Relaxed crystal structures

Mo4GaAlC2 (P-6m2), relaxed in r2SCAN:
{"group": "P-6m2", "cell": {"a": 3.033, "c": 13.285}, "sites": [["Mo", "2g", 0, 0, 0.3376], ["Mo", "2h", "1/3", "2/3", 0.1595], ["Ga", "1a", 0, 0, 0], ["Al", "1d", "1/3", "2/3", 0.5], ["C", "2i", "2/3", "1/3", 0.2486]]}

Tb3GaC (Pm-3m), relaxed in r2SCAN:
{"group": "Pm-3m", "cell": {"a": 4.874}, "sites": [["Tb", "3c", 0, 0.5, 0.5], ["Ga", "1a", 0, 0, 0], ["C", "1b", 0.5, 0.5, 0.5]]}

Cr4GaAlC2 (P-6m2), relaxed in r2SCAN:
{"group": "P-6m2", "cell": {"a": 2.867, "c": 12.708}, "sites": [["Cr", "2g", 0, 0, 0.3348], ["Cr", "2h", "1/3", "2/3", 0.1628], ["Ga", "1a", 0, 0, 0], ["Al", "1d", "1/3", "2/3", 0.5], ["C", "2i", "2/3", "1/3", 0.2487]]}

ScNbGaC (P-6m2), relaxed in r2SCAN:
{"group": "P-6m2", "cell": {"a": 3.187, "c": 14.039}, "sites": [["Sc", "2g", 0, 0, 0.3316], ["Nb", "2h", "1/3", "2/3", 0.1549], ["Ga", "1a", 0, 0, 0], ["Ga", "1d", "1/3", "2/3", 0.5], ["C", "2i", "2/3", "1/3", 0.2382]]}

TaMo3Ga2C2 (P3m1), relaxed in r2SCAN:
{"group": "P3m1", "cell": {"a": 3.091, "c": 13.057}, "sites": [["Ta", "1a", 0, 0, 0], ["Mo", "1a", 0, 0, 0.3235], ["Mo", "1b", "1/3", "2/3", 0.4986], ["Mo", "1b", "1/3", "2/3", 0.8191], ["Ga", "1a", 0, 0, 0.6582], ["Ga", "1b", "1/3", "2/3", 0.1662], ["C", "1c", "2/3", "1/3", 0.4111], ["C", "1c", "2/3", "1/3", 0.9058]]}
